Relaxed structures from a DFT study of N on O's site next to a vacancy of Al in Al2O3 (R-3c)

They can include metastable forms, forms that only their symmetry keeps from distorting, and reference structures, such as a clean host or a free molecule. Many lattices were held, and may come from another functional. Learned potentials proposed many of the starting structures, and made any amorphous part.

A supercell with the defect (31 Al, 1 N and 47 O atoms, charge +4), relaxed in HSE06:
79
Lattice="4.7596 8.2438 0 9.5191 0 0 4.7596 -2.7479 -8.6642" pbc="T T T"
Al 16.702 4.096 -8.468
Al 9.508 0.008 -8.371
Al 14.218 0.003 -8.45
Al 11.916 4.171 -8.437
O 5.652 -1.364 -7.628
O 14.919 1.464 -7.582
O 12.829 2.808 -7.597
O 15.069 3.909 -7.595
O 10.279 4.045 -7.636
O 17.401 5.574 -7.602
O 10.416 -1.39 -7.501
O 7.875 -0.074 -7.491
O 12.567 -0.119 -7.516
O 10.253 1.467 -7.481
O 8.111 2.709 -7.535
O 12.649 5.669 -7.531
Al 7.011 1.396 -6.857
Al 14.338 5.352 -6.914
Al 11.963 1.461 -6.817
Al 9.525 5.508 -6.766
Al 11.961 -1.521 -6.355
Al 6.974 -1.319 -6.377
Al 9.65 2.891 -6.4
Al 14.279 2.704 -6.248
O 13.526 4.261 -5.465
O 10.993 5.53 -5.451
O 4.024 -1.498 -5.431
O 6.49 0.141 -5.391
O 13.282 1.352 -5.406
O 6.502 2.555 -5.424
O 11.142 2.571 -5.399
O 8.835 4.213 -5.447
O 15.67 5.439 -5.434
O 9.086 -0.827 -5.203
O 11.096 -0.106 -5.157
N 10.114 -0.675 -4.628
Al 4.724 -0.005 -4.554
Al 7.215 4.059 -4.589
Al 11.849 4.139 -4.582
Al 14.279 5.165 -4.075
Al 9.527 5.519 -4.087
Al 7.053 1.31 -3.916
Al 11.886 1.455 -3.934
O 15.039 6.957 -3.503
O 7.914 2.819 -3.307
O 10.467 4.16 -3.268
O 7.861 5.377 -3.28
O 12.678 5.424 -3.323
O 10.237 6.997 -3.253
O 3.288 0.005 -3.235
O 5.419 1.262 -3.218
O 12.659 2.927 -3.237
O 5.736 4.016 -3.232
O 7.997 0.05 -3.117
O 10.284 1.308 -3.14
Al 9.546 2.791 -2.424
Al 11.906 6.877 -2.428
Al 4.75 2.727 -2.328
Al 7.279 6.861 -2.343
Al 4.784 0.014 -1.902
Al 9.433 0.151 -1.931
Al 7.152 4.1 -1.925
Al 11.911 4.133 -1.916
O 6.414 5.622 -1.153
O 1.641 -0.13 -1.126
O 10.98 2.798 -1.056
O 4.044 4.017 -1.065
O 8.783 4.029 -1.1
O 11.207 5.608 -1.095
O 8.622 6.895 -1.052
O 13.394 6.88 -1.122
O 6.385 -0.121 -1.026
O 4.024 1.496 -1.044
O 8.753 1.553 -1.035
O 6.208 2.753 -1.046
Al 2.349 1.388 -0.327
Al 7.111 1.374 -0.269
Al 4.78 5.513 -0.331
Al 9.54 5.489 -0.276

A supercell with the defect (31 Al, 1 N and 47 O atoms, charge +4), relaxed in PBEsol:
79
Lattice="4.7596 8.2438 0 9.5191 0 0 4.7596 -2.7479 -8.6642" pbc="T T T"
Al 14.214 -0.004 -8.451
Al 16.695 4.091 -8.459
Al 9.503 0.001 -8.379
Al 11.91 4.162 -8.438
O 5.652 -1.367 -7.628
O 14.915 1.459 -7.588
O 12.825 2.802 -7.592
O 15.065 3.906 -7.587
O 10.269 4.041 -7.634
O 17.388 5.578 -7.599
O 10.407 -1.381 -7.497
O 7.867 -0.085 -7.504
O 12.567 -0.123 -7.525
O 10.241 1.463 -7.486
O 8.104 2.704 -7.533
O 12.643 5.664 -7.533
Al 7.009 1.387 -6.857
Al 14.334 5.359 -6.904
Al 11.952 1.448 -6.814
Al 9.517 5.508 -6.768
Al 6.984 -1.33 -6.367
Al 9.635 2.883 -6.387
Al 11.947 -1.502 -6.336
Al 14.276 2.71 -6.245
O 13.526 4.274 -5.462
O 4.029 -1.499 -5.43
O 6.494 0.14 -5.392
O 13.291 1.352 -5.407
O 6.498 2.555 -5.424
O 11.139 2.563 -5.398
O 8.824 4.216 -5.445
O 10.988 5.521 -5.448
O 15.656 5.463 -5.427
O 9.074 -0.698 -5.176
O 11.167 -0.087 -5.169
N 10.116 -0.549 -4.586
Al 4.734 -0.011 -4.556
Al 7.198 4.069 -4.59
Al 11.855 4.134 -4.584
Al 14.287 5.219 -4.07
Al 9.523 5.511 -4.086
Al 11.908 1.438 -3.966
Al 7.053 1.313 -3.927
O 15.046 6.97 -3.467
O 7.912 2.818 -3.315
O 10.462 4.146 -3.27
O 7.854 5.371 -3.28
O 12.669 5.429 -3.323
O 10.234 6.992 -3.252
O 3.298 0.004 -3.229
O 5.418 1.26 -3.223
O 10.271 1.264 -3.18
O 12.653 2.922 -3.246
O 5.731 4.023 -3.239
O 7.989 0.05 -3.106
Al 9.533 2.777 -2.429
Al 7.256 6.861 -2.357
Al 11.893 6.869 -2.421
Al 4.747 2.727 -2.339
Al 4.774 0.008 -1.902
Al 9.436 0.111 -1.92
Al 7.146 4.099 -1.924
Al 11.904 4.126 -1.922
O 1.634 -0.132 -1.124
O 6.205 2.75 -1.05
O 10.971 2.773 -1.082
O 4.035 4.009 -1.069
O 8.779 4.019 -1.102
O 6.407 5.618 -1.148
O 11.199 5.599 -1.092
O 8.612 6.888 -1.052
O 13.383 6.867 -1.114
O 6.379 -0.13 -1.025
O 4.024 1.492 -1.046
O 8.756 1.54 -1.048
Al 2.35 1.382 -0.318
Al 7.109 1.368 -0.266
Al 4.775 5.499 -0.318
Al 9.53 5.483 -0.276

A supercell with the defect (31 Al, 1 N and 47 O atoms, charge +4), relaxed in RPBE:
79
Lattice="4.7596 8.2438 0 9.5191 0 0 4.7596 -2.7479 -8.6642" pbc="T T T"
Al 14.213 -0.007 -8.45
Al 16.696 4.089 -8.459
Al 9.503 -0.001 -8.377
Al 11.911 4.162 -8.436
O 5.649 -1.367 -7.626
O 14.918 1.453 -7.588
O 12.82 2.801 -7.591
O 15.067 3.908 -7.586
O 10.271 4.04 -7.631
O 17.392 5.572 -7.597
O 10.403 -1.383 -7.497
O 7.87 -0.083 -7.502
O 12.569 -0.121 -7.525
O 10.239 1.455 -7.477
O 8.101 2.701 -7.529
O 12.646 5.661 -7.531
Al 7.01 1.385 -6.854
Al 14.334 5.358 -6.902
Al 11.951 1.447 -6.811
Al 9.519 5.506 -6.766
Al 6.987 -1.331 -6.366
Al 9.633 2.878 -6.384
Al 11.947 -1.505 -6.336
Al 14.278 2.71 -6.244
O 13.525 4.273 -5.461
O 4.028 -1.496 -5.43
O 6.495 0.136 -5.39
O 13.297 1.354 -5.407
O 6.497 2.556 -5.424
O 11.135 2.566 -5.393
O 8.823 4.21 -5.443
O 10.995 5.523 -5.446
O 15.662 5.46 -5.429
O 9.063 -0.683 -5.19
O 11.169 -0.083 -5.181
N 10.105 -0.531 -4.591
Al 4.736 -0.011 -4.557
Al 7.198 4.068 -4.591
Al 11.856 4.136 -4.584
Al 14.289 5.223 -4.071
Al 9.522 5.511 -4.085
Al 11.911 1.439 -3.968
Al 7.054 1.313 -3.93
O 15.037 6.968 -3.463
O 7.918 2.812 -3.32
O 10.459 4.147 -3.269
O 7.855 5.375 -3.28
O 12.672 5.436 -3.326
O 10.236 6.988 -3.251
O 3.292 0.004 -3.229
O 5.419 1.264 -3.224
O 10.268 1.267 -3.187
O 12.655 2.919 -3.246
O 5.727 4.024 -3.24
O 7.985 0.051 -3.108
Al 9.532 2.778 -2.429
Al 7.253 6.862 -2.357
Al 11.893 6.869 -2.422
Al 4.747 2.728 -2.337
Al 4.773 0.008 -1.902
Al 9.435 0.107 -1.923
Al 7.145 4.1 -1.925
Al 11.905 4.127 -1.923
O 1.631 -0.129 -1.124
O 10.975 2.771 -1.085
O 4.033 4.012 -1.067
O 8.776 4.022 -1.103
O 6.403 5.614 -1.148
O 11.197 5.595 -1.092
O 8.615 6.888 -1.052
O 13.387 6.865 -1.113
O 6.376 -0.127 -1.024
O 4.021 1.488 -1.046
O 8.755 1.535 -1.049
O 6.21 2.751 -1.05
Al 2.349 1.381 -0.318
Al 7.109 1.367 -0.266
Al 4.774 5.499 -0.315
Al 9.53 5.482 -0.275

A supercell with the defect (31 Al, 1 N and 47 O atoms, charge +4), relaxed in r2SCAN:
79
Lattice="4.7596 8.2438 0 9.5191 0 0 4.7596 -2.7479 -8.6642" pbc="T T T"
Al 14.216 -0.001 -8.453
Al 16.695 4.095 -8.465
Al 9.504 0.003 -8.375
Al 11.912 4.165 -8.439
O 5.648 -1.366 -7.627
O 14.92 1.461 -7.587
O 12.824 2.802 -7.595
O 15.063 3.911 -7.593
O 10.274 4.043 -7.634
O 17.392 5.575 -7.597
O 10.407 -1.386 -7.496
O 7.869 -0.08 -7.499
O 12.568 -0.12 -7.521
O 10.247 1.463 -7.482
O 8.105 2.707 -7.535
O 12.646 5.664 -7.532
Al 7.01 1.391 -6.854
Al 14.335 5.354 -6.905
Al 11.957 1.454 -6.813
Al 9.519 5.507 -6.765
Al 6.974 -1.325 -6.376
Al 9.643 2.887 -6.396
Al 11.952 -1.51 -6.344
Al 14.276 2.707 -6.252
O 13.527 4.266 -5.461
O 4.026 -1.499 -5.43
O 6.489 0.138 -5.392
O 13.29 1.352 -5.408
O 6.497 2.556 -5.426
O 11.142 2.57 -5.399
O 8.828 4.212 -5.446
O 10.991 5.525 -5.449
O 15.662 5.453 -5.429
O 9.083 -0.719 -5.184
O 11.154 -0.099 -5.165
N 10.121 -0.596 -4.604
Al 4.728 -0.009 -4.551
Al 7.208 4.061 -4.587
Al 11.855 4.139 -4.58
Al 14.288 5.193 -4.075
Al 9.526 5.514 -4.088
Al 11.899 1.446 -3.956
Al 7.05 1.311 -3.925
O 15.045 6.961 -3.479
O 7.912 2.815 -3.311
O 10.464 4.152 -3.269
O 7.859 5.374 -3.28
O 12.678 5.429 -3.326
O 10.236 6.992 -3.252
O 3.293 0.005 -3.229
O 5.419 1.262 -3.219
O 10.278 1.287 -3.162
O 12.655 2.921 -3.24
O 5.732 4.02 -3.234
O 7.986 0.051 -3.108
Al 9.538 2.783 -2.426
Al 7.265 6.861 -2.35
Al 11.899 6.87 -2.423
Al 4.747 2.727 -2.331
Al 4.777 0.011 -1.902
Al 9.433 0.13 -1.928
Al 7.146 4.1 -1.925
Al 11.906 4.127 -1.92
O 6.407 5.618 -1.151
O 1.636 -0.13 -1.124
O 10.975 2.783 -1.071
O 4.038 4.014 -1.067
O 8.779 4.024 -1.102
O 11.202 5.602 -1.095
O 8.616 6.89 -1.054
O 13.388 6.873 -1.117
O 6.38 -0.123 -1.024
O 4.022 1.493 -1.045
O 8.754 1.544 -1.041
O 6.207 2.751 -1.047
Al 2.348 1.384 -0.321
Al 7.111 1.371 -0.265
Al 4.775 5.507 -0.323
Al 9.534 5.485 -0.276
